Relaxed surfaces of Cu3Pd2Hg2 (Cmmm)

Miller indices refer to the conventional cell with roughly a = 2.9 Å, b = 25.0 Å, c = 2.9 Å. A slab's termination, or an adsorbate's site, needn't be the most stable one. Unless it was free, the lattice is the bulk crystal's, which may come from another functional.

A (010) slab (3 Cu, 2 Hg and 2 Pd atoms), relaxed in r2SCAN:
7
Lattice="2.9434 0 0 0 2.9977 0 0 0 23.8846" pbc="T T F"
Hg 0 1.499 7.141
Pd 1.472 0 9.109
Cu 0 1.499 10.643
Cu 1.472 0 11.942
Cu 0 1.499 13.241
Pd 1.472 0 14.775
Hg 0 1.499 16.744
